Relaxed point defects in Ag2MgPbS4 (I-4)

Each is one defect in a periodic cell, named by the atoms that it adds and removes. Nearby atoms may have rearranged, and its site needn't be the most stable one. Unless it was free, the lattice is the bulk crystal's, which may come from another functional.

One Ag vacancy (Ag15Mg8Pb8S32), relaxed in r2SCAN+rVV10:
63
Lattice="-11.6837 0 0 0 -11.6837 0 17.5256 17.5256 11.3764" pbc="T T T"
Mg -8.815 -8.805 0.019
Ag -5.842 -5.842 0
Mg -2.868 -2.879 0.019
Ag -5.842 0 0.012
S -1.421 -1.336 1.232
S 1.421 1.336 1.232
S -1.479 -7.353 1.384
S -7.36 -7.348 1.368
S -4.324 -4.336 1.368
S 1.479 -4.33 1.384
S -7.337 -1.501 1.397
S -4.347 1.501 1.397
Ag -0.081 -2.816 2.742
Ag 0.081 2.816 2.742
Pb -2.9 -5.841 2.831
Pb 2.9 -5.843 2.831
Pb -2.872 -0.03 2.789
Pb 2.872 0.03 2.789
Ag -5.828 -2.921 2.858
Ag -5.856 2.921 2.858
S -1.398 -4.396 4.278
S 4.406 -4.429 4.303
S -4.386 -1.409 4.302
S 1.429 -1.428 4.292
S -1.429 1.428 4.292
S 4.386 1.409 4.302
S -4.406 4.429 4.303
S 1.398 4.396 4.278
Mg 0 0 5.673
Mg 5.842 0 5.688
Ag -2.905 2.925 5.69
Ag 2.917 2.937 5.686
Mg 0 5.842 5.688
Mg 5.842 5.842 5.703
Ag -2.917 8.747 5.686
Ag 2.905 8.759 5.69
S 1.413 1.436 7.073
S 7.251 1.456 7.075
S 4.413 4.413 7.085
S 10.238 4.443 7.099
S 1.446 7.24 7.099
S 7.27 7.271 7.085
S 4.433 10.228 7.075
S 10.271 10.248 7.073
Pb 11.683 2.942 8.546
Pb 11.684 8.742 8.546
Ag 2.921 11.67 8.518
Ag 8.763 11.697 8.518
Pb 5.872 2.97 8.588
Ag 8.658 5.761 8.635
Ag 3.026 5.923 8.635
Pb 5.811 8.713 8.588
S 13.195 4.363 9.992
S 10.172 7.321 9.992
S 7.343 10.188 9.98
S 13.19 10.166 10.008
S 4.341 13.179 9.98
S 10.178 13.202 10.008
S 7.178 4.42 10.144
S 4.505 7.263 10.144
Mg 14.647 8.71 11.358
Ag 5.842 11.684 11.365
Mg 8.721 14.657 11.358
